Relaxed structures from a DFT study of Si on Ga's site at the threading edge (a-type) dislocation in GaN (P63mc)

They can include metastable forms and reference structures, such as a clean host or a free molecule. Learned potentials proposed many of the starting structures, and made any amorphous part.

The defect in the dipole's cell (Ga339N340Si, charge +1), relaxed in r2SCAN:
680
Lattice="27.1075 0 -0.0001 1.6682 27.6389 -0.0003 0 0 10.3674" pbc="T T T"
Ga 19.478 0.19 -0.001
Ga 26.233 0.377 -0.001
Ga 2.536 0.55 -0.001
Ga 5.939 0.692 -0.001
Ga 9.312 0.668 -0.001
Ga 19.672 16.684 0
Ga 22.657 16.654 0
Ga 25.576 16.993 -0.001
Ga 1.465 17.225 0.001
Ga 13.757 17.239 0
Ga 18.484 19.742 0.017
Ga 23.852 19.691 0.025
Ga 26.87 19.936 0.008
Ga 15.452 19.966 0.005
Ga 2.872 20.084 0.001
Ga 12.348 20.104 0
Ga 6.03 20.168 -0.001
Ga 9.198 20.175 -0.001
Si 21.117 22.348 0.02
Ga 24.723 22.547 0.024
Ga 17.564 22.588 0.018
Ga 28.104 22.719 0.002
Ga 4.322 22.849 -0.001
Ga 14.197 22.767 0
Ga 19.414 25.123 0.009
Ga 22.855 25.09 0.009
Ga 16.001 25.35 0.002
Ga 26.279 25.28 0.004
Ga 2.572 25.455 0.001
Ga 12.62 25.534 0
Ga 5.942 25.586 -0.001
Ga 9.279 25.617 -0.001
Ga 21.182 19.255 0.124
N 21.103 22.356 1.808
N 18.026 8.429 1.944
N 21.158 8.381 1.944
N 24.296 8.429 1.944
N 14.931 8.567 1.943
N 27.402 8.571 1.942
N 3.318 8.796 1.933
N 11.915 8.781 1.935
N 6.135 9.194 1.884
N 9.097 9.178 1.887
N 19.627 11.178 1.937
N 22.694 11.174 1.937
N 16.589 11.313 1.938
N 25.74 11.304 1.937
N 1.626 11.535 1.936
N 13.6 11.535 1.936
N 4.561 11.829 1.92
N 10.669 11.821 1.921
N 7.619 11.944 1.915
N 21.161 13.922 1.927
N 18.149 14.042 1.931
N 24.179 14.022 1.931
N 15.18 14.295 1.937
N 27.15 14.281 1.937
N 3.021 14.524 1.933
N 12.205 14.527 1.934
N 6.072 14.661 1.93
N 9.16 14.662 1.93
N 19.683 16.731 1.919
N 22.647 16.701 1.917
N 16.759 17.048 1.938
N 25.569 17.019 1.938
N 1.455 17.244 1.941
N 13.765 17.26 1.94
N 4.514 17.386 1.94
N 7.615 17.435 1.939
N 10.713 17.393 1.94
N 21.181 19.514 1.936
N 23.908 19.746 1.931
N 18.427 19.784 1.93
N 26.89 19.948 1.945
N 15.43 19.98 1.944
N 2.88 20.087 1.946
N 12.339 20.11 1.946
N 6.031 20.166 1.946
N 9.195 20.175 1.946
N 19.479 0.169 1.965
N 22.828 0.197 1.963
N 16.124 0.257 1.964
N 26.226 0.338 1.962
N 12.723 0.449 1.966
N 2.531 0.514 1.964
N 9.315 0.643 1.97
N 5.938 0.667 1.97
N 17.839 2.917 1.959
N 21.15 2.887 1.958
N 24.478 2.943 1.958
N 14.498 3.034 1.961
N 0.745 3.079 1.96
N 11.096 3.234 1.967
N 4.165 3.268 1.966
N 7.633 3.443 1.98
N 19.527 5.625 1.953
N 22.785 5.63 1.953
N 16.264 5.698 1.955
N 26.065 5.712 1.955
N 2.283 5.873 1.959
N 12.963 5.85 1.96
N 5.701 6.146 1.97
N 9.559 6.122 1.971
N 17.562 22.546 1.964
N 24.712 22.497 1.966
N 14.192 22.748 1.959
N 28.108 22.694 1.959
N 4.323 22.83 1.957
N 7.612 22.891 1.956
N 10.892 22.864 1.957
N 19.433 25.115 1.968
N 22.838 25.081 1.968
N 26.264 25.239 1.966
N 16.015 25.314 1.966
N 2.565 25.42 1.962
N 12.626 25.507 1.964
N 5.939 25.56 1.962
N 9.28 25.595 1.964
Ga 21.128 24.196 2.549
Ga 19.488 2.026 2.589
Ga 16.146 2.112 2.589
Ga 22.823 2.051 2.588
Ga 26.194 2.179 2.59
Ga 12.758 2.299 2.592
Ga 2.492 2.355 2.593
Ga 5.924 2.529 2.596
Ga 9.333 2.507 2.596
Ga 21.156 4.733 2.588
Ga 17.877 4.764 2.588
Ga 24.443 4.786 2.588
Ga 0.659 4.916 2.588
Ga 14.577 4.878 2.588
Ga 4.053 5.108 2.593
Ga 11.202 5.078 2.593
Ga 7.64 5.312 2.632
Ga 16.43 7.539 2.59
Ga 19.577 7.466 2.589
Ga 22.742 7.47 2.589
Ga 25.898 7.55 2.589
Ga 1.901 7.696 2.59
Ga 13.332 7.679 2.59
Ga 4.912 7.909 2.59
Ga 10.32 7.892 2.591
Ga 21.16 10.213 2.589
Ga 18.069 10.263 2.59
Ga 24.255 10.262 2.59
Ga 15.023 10.408 2.589
Ga 27.31 10.409 2.589
Ga 3.198 10.636 2.584
Ga 12.032 10.625 2.585
Ga 6.115 10.983 2.583
Ga 9.116 10.972 2.584
Ga 19.624 12.997 2.588
Ga 22.696 12.992 2.588
Ga 16.593 13.145 2.587
Ga 25.737 13.132 2.588
Ga 1.61 13.376 2.586
Ga 13.617 13.38 2.585
Ga 4.582 13.639 2.587
Ga 10.647 13.634 2.587
Ga 7.617 13.743 2.586
Ga 21.157 15.721 2.585
Ga 24.194 15.832 2.587
Ga 18.134 15.858 2.585
Ga 15.191 16.137 2.587
Ga 27.141 16.119 2.588
Ga 3.026 16.349 2.589
Ga 12.2 16.354 2.589
Ga 6.077 16.479 2.588
Ga 9.153 16.48 2.588
Ga 19.73 18.534 2.575
Ga 22.604 18.495 2.576
Ga 25.475 18.85 2.598
Ga 16.854 18.886 2.593
Ga 1.378 19.075 2.592
Ga 13.841 19.093 2.591
Ga 4.478 19.213 2.589
Ga 10.748 19.221 2.589
Ga 7.615 19.262 2.588
Ga 23.094 21.437 2.562
Ga 19.187 21.5 2.553
Ga 26.499 21.742 2.591
Ga 15.794 21.783 2.588
Ga 2.708 21.908 2.588
Ga 12.501 21.935 2.587
Ga 5.985 21.995 2.588
Ga 9.242 22.005 2.588
Ga 24.598 24.334 2.596
Ga 17.67 24.384 2.593
Ga 28.019 24.522 2.592
Ga 14.27 24.584 2.59
Ga 4.285 24.664 2.59
Ga 7.615 24.728 2.59
Ga 10.93 24.702 2.59
Ga 19.453 26.982 2.589
Ga 22.825 26.95 2.589
Ga 26.228 27.085 2.591
Ga 16.05 27.164 2.591
Ga 2.532 27.257 2.592
Ga 5.93 27.405 2.591
Ga 9.288 27.445 2.592
Ga 12.649 27.357 2.591
Ga 7.611 8.459 2.715
N 21.156 4.745 4.545
N 17.881 4.775 4.546
N 24.441 4.802 4.545
N 0.652 4.938 4.547
N 14.583 4.893 4.549
N 16.438 7.533 4.535
N 19.579 7.466 4.536
N 22.74 7.471 4.536
N 25.89 7.549 4.534
N 1.881 7.686 4.529
N 13.351 7.665 4.531
N 4.876 7.883 4.519
N 10.355 7.863 4.521
N 7.61 8.16 4.507
N 21.159 10.206 4.531
N 18.064 10.251 4.531
N 24.259 10.253 4.531
N 15.015 10.388 4.53
N 27.317 10.392 4.529
N 3.206 10.617 4.525
N 12.024 10.604 4.526
N 6.13 10.941 4.501
N 9.101 10.928 4.503
N 19.616 12.983 4.525
N 22.702 12.979 4.525
N 16.576 13.123 4.526
N 25.753 13.113 4.526
N 1.624 13.357 4.528
N 13.602 13.357 4.529
N 4.596 13.618 4.52
N 10.633 13.611 4.52
N 7.616 13.722 4.516
N 21.156 15.699 4.513
N 18.112 15.83 4.517
N 24.214 15.808 4.517
N 15.183 16.118 4.531
N 27.146 16.103 4.531
N 3.033 16.334 4.53
N 12.192 16.337 4.53
N 6.08 16.467 4.528
N 9.15 16.467 4.528
N 22.642 18.443 4.488
N 19.686 18.475 4.489
N 25.45 18.842 4.536
N 16.873 18.873 4.534
N 1.365 19.066 4.539
N 13.851 19.082 4.538
N 4.473 19.209 4.538
N 10.752 19.216 4.538
N 7.615 19.26 4.537
N 19.23 21.528 4.536
N 23.041 21.487 4.54
N 5.981 22.008 4.548
N 9.245 22.015 4.548
N 21.132 24.181 4.528
N 19.488 2.041 4.552
N 16.146 2.13 4.554
N 22.824 2.07 4.552
N 26.194 2.208 4.551
N 12.757 2.326 4.557
N 2.492 2.388 4.556
N 9.331 2.529 4.567
N 5.925 2.552 4.566
N 4.047 5.133 4.557
N 11.207 5.101 4.558
N 7.637 5.323 4.591
N 15.821 21.796 4.559
N 26.468 21.761 4.561
N 2.695 21.922 4.552
N 12.513 21.944 4.551
N 17.677 24.405 4.561
N 24.592 24.358 4.562
N 14.275 24.606 4.556
N 28.013 24.55 4.555
N 4.283 24.689 4.553
N 7.616 24.749 4.553
N 10.932 24.721 4.554
N 19.455 26.991 4.559
N 22.824 26.961 4.559
N 26.228 27.113 4.555
N 16.049 27.19 4.557
N 2.532 27.29 4.555
N 5.932 27.433 4.558
N 12.647 27.382 4.559
N 9.289 27.467 4.558
Ga 19.478 0.198 5.18
Ga 22.835 0.23 5.182
Ga 16.117 0.288 5.182
Ga 26.233 0.377 5.183
Ga 12.715 0.484 5.183
Ga 2.536 0.551 5.183
Ga 5.939 0.693 5.183
Ga 9.312 0.668 5.183
Ga 17.838 2.941 5.179
Ga 21.152 2.911 5.179
Ga 24.482 2.971 5.179
Ga 0.747 3.112 5.179
Ga 14.495 3.061 5.179
Ga 4.166 3.304 5.179
Ga 11.092 3.268 5.179
Ga 7.631 3.457 5.181
Ga 19.528 5.636 5.177
Ga 22.785 5.642 5.177
Ga 16.268 5.708 5.175
Ga 26.062 5.726 5.174
Ga 2.278 5.886 5.17
Ga 12.967 5.86 5.171
Ga 9.554 6.148 5.168
Ga 5.703 6.177 5.167
Ga 18.026 8.421 5.179
Ga 21.159 8.377 5.179
Ga 24.297 8.422 5.179
Ga 14.934 8.551 5.179
Ga 27.4 8.557 5.179
Ga 3.31 8.774 5.177
Ga 11.922 8.757 5.178
Ga 6.166 9.137 5.155
Ga 9.064 9.12 5.157
Ga 19.622 11.161 5.181
Ga 22.699 11.158 5.181
Ga 16.577 11.291 5.18
Ga 25.751 11.283 5.18
Ga 1.637 11.511 5.177
Ga 13.588 11.51 5.177
Ga 4.582 11.8 5.172
Ga 10.648 11.791 5.173
Ga 7.618 11.918 5.17
Ga 21.16 13.895 5.181
Ga 18.131 14.011 5.181
Ga 24.195 13.993 5.182
Ga 15.162 14.268 5.178
Ga 27.167 14.256 5.179
Ga 3.039 14.501 5.179
Ga 12.186 14.503 5.179
Ga 6.08 14.645 5.178
Ga 9.152 14.644 5.178
Ga 22.662 16.649 5.182
Ga 19.663 16.673 5.182
Ga 16.748 17.022 5.182
Ga 25.578 16.995 5.184
Ga 1.465 17.224 5.184
Ga 13.755 17.238 5.183
Ga 4.52 17.374 5.183
Ga 7.615 17.426 5.181
Ga 10.707 17.38 5.182
Ga 23.86 19.726 5.197
Ga 18.463 19.759 5.19
Ga 26.872 19.937 5.189
Ga 15.445 19.966 5.187
Ga 2.873 20.084 5.185
Ga 12.345 20.104 5.184
Ga 6.03 20.168 5.183
Ga 9.196 20.175 5.183
Ga 21.119 22.324 5.18
Ga 24.697 22.524 5.198
Ga 17.576 22.567 5.191
Ga 28.104 22.718 5.188
Ga 4.323 22.85 5.184
Ga 14.195 22.767 5.185
Ga 7.613 22.907 5.182
Ga 10.893 22.879 5.183
Ga 19.438 25.133 5.177
Ga 22.834 25.104 5.177
Ga 16.006 25.348 5.185
Ga 26.273 25.278 5.187
Ga 2.571 25.455 5.185
Ga 12.62 25.534 5.184
Ga 5.942 25.587 5.183
Ga 9.279 25.618 5.183
Ga 21.172 19.186 5.318
N 19.479 0.17 7.147
N 22.826 0.196 7.149
N 16.127 0.254 7.15
N 26.225 0.336 7.147
N 12.724 0.448 7.15
N 2.53 0.513 7.148
N 17.839 2.917 7.143
N 21.15 2.888 7.142
N 24.478 2.942 7.143
N 14.499 3.032 7.145
N 0.744 3.078 7.144
N 4.165 3.268 7.15
N 19.527 5.625 7.137
N 22.785 5.63 7.137
N 16.264 5.698 7.139
N 26.065 5.712 7.138
N 12.963 5.85 7.144
N 2.283 5.873 7.143
N 18.026 8.429 7.128
N 21.158 8.381 7.128
N 24.296 8.429 7.128
N 14.931 8.567 7.127
N 27.402 8.571 7.126
N 3.318 8.796 7.117
N 11.915 8.781 7.119
N 6.135 9.194 7.068
N 9.097 9.178 7.071
N 19.627 11.177 7.121
N 22.694 11.173 7.12
N 16.589 11.313 7.122
N 25.74 11.304 7.121
N 1.625 11.536 7.12
N 13.6 11.536 7.12
N 4.561 11.83 7.104
N 10.669 11.821 7.105
N 7.619 11.944 7.099
N 21.16 13.921 7.111
N 18.149 14.042 7.115
N 24.179 14.021 7.115
N 15.181 14.296 7.122
N 27.148 14.283 7.122
N 3.02 14.525 7.117
N 12.205 14.528 7.117
N 6.072 14.661 7.114
N 9.16 14.662 7.114
N 19.683 16.728 7.102
N 22.646 16.697 7.099
N 25.564 17.024 7.124
N 16.762 17.052 7.123
N 1.454 17.246 7.125
N 13.767 17.261 7.124
N 4.513 17.386 7.124
N 7.615 17.435 7.123
N 10.714 17.393 7.123
N 21.179 19.501 7.113
N 18.442 19.801 7.13
N 23.885 19.77 7.134
N 15.435 19.981 7.127
N 26.883 19.95 7.127
N 2.876 20.087 7.13
N 12.342 20.109 7.13
N 6.03 20.166 7.13
N 9.196 20.174 7.13
N 21.121 22.322 7.131
N 14.201 22.746 7.146
N 28.097 22.691 7.147
N 4.32 22.829 7.141
N 7.612 22.891 7.14
N 10.894 22.863 7.142
N 2.563 25.419 7.146
N 12.628 25.506 7.148
N 5.938 25.559 7.146
N 9.281 25.594 7.147
N 9.316 0.642 7.154
N 5.938 0.667 7.153
N 11.096 3.234 7.151
N 7.633 3.443 7.164
N 5.7 6.146 7.154
N 9.559 6.122 7.155
N 17.598 22.535 7.163
N 24.67 22.486 7.169
N 19.452 25.105 7.158
N 22.823 25.076 7.158
N 26.26 25.237 7.15
N 16.02 25.311 7.15
Ga 19.488 2.025 7.772
Ga 22.822 2.049 7.772
Ga 16.147 2.11 7.772
Ga 26.193 2.178 7.774
Ga 12.759 2.298 7.775
Ga 2.491 2.355 7.777
Ga 5.924 2.529 7.78
Ga 9.333 2.506 7.78
Ga 21.156 4.732 7.771
Ga 17.877 4.763 7.771
Ga 24.443 4.785 7.771
Ga 0.659 4.916 7.772
Ga 14.577 4.878 7.772
Ga 4.053 5.107 7.777
Ga 11.202 5.078 7.777
Ga 7.64 5.312 7.816
Ga 16.43 7.539 7.774
Ga 19.577 7.466 7.773
Ga 22.742 7.47 7.773
Ga 25.898 7.55 7.773
Ga 1.901 7.696 7.774
Ga 13.332 7.679 7.774
Ga 4.912 7.909 7.773
Ga 10.32 7.891 7.774
Ga 21.16 10.213 7.773
Ga 18.069 10.263 7.774
Ga 24.255 10.262 7.773
Ga 15.023 10.408 7.773
Ga 27.31 10.409 7.773
Ga 3.198 10.636 7.768
Ga 12.033 10.626 7.768
Ga 6.115 10.983 7.767
Ga 9.116 10.972 7.767
Ga 19.624 12.996 7.772
Ga 22.696 12.991 7.772
Ga 16.593 13.145 7.771
Ga 25.737 13.132 7.772
Ga 1.609 13.378 7.769
Ga 13.618 13.38 7.769
Ga 4.581 13.64 7.77
Ga 10.648 13.635 7.77
Ga 7.616 13.743 7.77
Ga 21.157 15.719 7.768
Ga 24.194 15.832 7.77
Ga 18.134 15.858 7.769
Ga 15.193 16.14 7.77
Ga 27.138 16.123 7.771
Ga 3.024 16.351 7.773
Ga 12.201 16.355 7.772
Ga 6.076 16.479 7.772
Ga 9.154 16.48 7.772
Ga 19.724 18.53 7.759
Ga 22.611 18.49 7.756
Ga 16.866 18.895 7.771
Ga 25.458 18.863 7.772
Ga 1.371 19.077 7.774
Ga 13.846 19.095 7.773
Ga 4.475 19.213 7.773
Ga 10.75 19.222 7.772
Ga 7.615 19.262 7.772
Ga 19.284 21.509 7.753
Ga 22.952 21.451 7.754
Ga 26.467 21.745 7.761
Ga 15.818 21.784 7.762
Ga 2.7 21.908 7.77
Ga 12.507 21.934 7.77
Ga 5.983 21.995 7.771
Ga 9.243 22.005 7.771
Ga 21.132 24.171 7.755
Ga 24.588 24.324 7.763
Ga 17.679 24.376 7.763
Ga 28.015 24.52 7.772
Ga 14.274 24.582 7.772
Ga 4.283 24.663 7.773
Ga 7.615 24.728 7.773
Ga 10.931 24.701 7.773
Ga 22.821 26.945 7.768
Ga 19.459 26.975 7.768
Ga 26.226 27.082 7.772
Ga 16.053 27.161 7.772
Ga 2.53 27.256 7.775
Ga 5.93 27.405 7.775
Ga 9.289 27.444 7.775
Ga 12.65 27.355 7.775
Ga 7.611 8.459 7.898
N 19.488 2.034 9.737
N 16.149 2.125 9.737
N 22.821 2.064 9.735
N 26.192 2.207 9.735
N 12.758 2.325 9.741
N 2.491 2.387 9.74
N 21.156 4.743 9.729
N 17.881 4.773 9.73
N 24.439 4.8 9.729
N 0.652 4.937 9.731
N 14.584 4.892 9.732
N 4.047 5.133 9.74
N 11.207 5.101 9.741
N 16.439 7.533 9.719
N 19.579 7.465 9.72
N 22.74 7.471 9.72
N 25.89 7.548 9.718
N 1.881 7.686 9.713
N 13.352 7.665 9.714
N 4.876 7.883 9.702
N 10.355 7.863 9.704
N 7.61 8.16 9.69
N 21.159 10.206 9.715
N 18.064 10.252 9.715
N 24.259 10.253 9.714
N 15.016 10.389 9.714
N 27.317 10.392 9.713
N 3.206 10.617 9.708
N 12.024 10.604 9.71
N 6.13 10.941 9.685
N 9.101 10.928 9.687
N 19.617 12.984 9.708
N 22.702 12.98 9.708
N 16.578 13.125 9.71
N 25.752 13.114 9.71
N 1.624 13.357 9.712
N 13.603 13.359 9.712
N 4.596 13.618 9.703
N 10.633 13.611 9.704
N 7.616 13.723 9.699
N 21.157 15.701 9.696
N 18.119 15.836 9.702
N 24.21 15.811 9.701
N 15.188 16.122 9.714
N 27.145 16.105 9.714
N 3.032 16.335 9.714
N 12.194 16.338 9.714
N 6.08 16.467 9.712
N 9.15 16.468 9.712
N 22.632 18.445 9.669
N 19.707 18.485 9.673
N 16.887 18.885 9.715
N 25.445 18.851 9.714
N 1.361 19.067 9.723
N 13.858 19.084 9.722
N 4.472 19.209 9.722
N 10.754 19.216 9.722
N 7.615 19.26 9.721
N 15.842 21.793 9.738
N 26.447 21.756 9.739
N 2.69 21.921 9.734
N 12.519 21.944 9.734
N 5.98 22.007 9.731
N 9.247 22.015 9.731
N 17.677 24.401 9.736
N 24.59 24.351 9.737
N 28.012 24.548 9.738
N 14.276 24.604 9.739
N 4.282 24.688 9.737
N 7.616 24.748 9.736
N 10.933 24.721 9.737
N 22.814 26.938 9.741
N 19.463 26.971 9.741
N 26.225 27.111 9.738
N 16.051 27.188 9.74
N 2.531 27.289 9.738
N 5.932 27.432 9.741
N 12.648 27.381 9.742
N 9.289 27.467 9.742
N 9.331 2.528 9.75
N 5.925 2.552 9.75
N 7.637 5.323 9.775
N 22.756 21.54 9.783
N 19.454 21.585 9.781
N 21.129 24.052 9.781
Ga 6.166 9.137 10.339
Ga 9.064 9.12 10.341
Ga 22.832 0.225 10.365
Ga 16.119 0.283 10.365
Ga 12.714 0.484 10.366
Ga 17.839 2.938 10.363
Ga 21.151 2.909 10.363
Ga 24.48 2.969 10.362
Ga 0.746 3.112 10.363
Ga 14.497 3.06 10.362
Ga 4.166 3.304 10.363
Ga 11.092 3.268 10.363
Ga 7.631 3.457 10.365
Ga 19.528 5.635 10.361
Ga 22.785 5.641 10.36
Ga 16.268 5.707 10.359
Ga 26.061 5.725 10.358
Ga 2.277 5.886 10.354
Ga 12.968 5.86 10.354
Ga 9.555 6.148 10.351
Ga 5.702 6.176 10.351
Ga 18.026 8.421 10.363
Ga 21.159 8.377 10.363
Ga 24.296 8.422 10.363
Ga 14.934 8.551 10.363
Ga 27.399 8.557 10.362
Ga 3.31 8.774 10.36
Ga 11.922 8.757 10.361
Ga 19.622 11.162 10.365
Ga 22.699 11.158 10.365
Ga 16.578 11.292 10.364
Ga 25.751 11.284 10.364
Ga 1.637 11.512 10.36
Ga 13.589 11.51 10.36
Ga 4.582 11.8 10.356
Ga 10.648 11.791 10.356
Ga 7.618 11.918 10.354
Ga 21.16 13.897 10.365
Ga 18.133 14.015 10.365
Ga 24.194 13.995 10.366
Ga 15.164 14.269 10.362
Ga 27.167 14.256 10.362
Ga 3.039 14.501 10.363
Ga 12.187 14.503 10.362
Ga 6.08 14.645 10.361
Ga 9.152 14.645 10.361
Ga 16.753 17.024 10.364
Ga 4.52 17.374 10.366
Ga 7.615 17.426 10.365
Ga 10.708 17.38 10.366
Ga 7.613 22.907 10.366
Ga 10.895 22.879 10.366
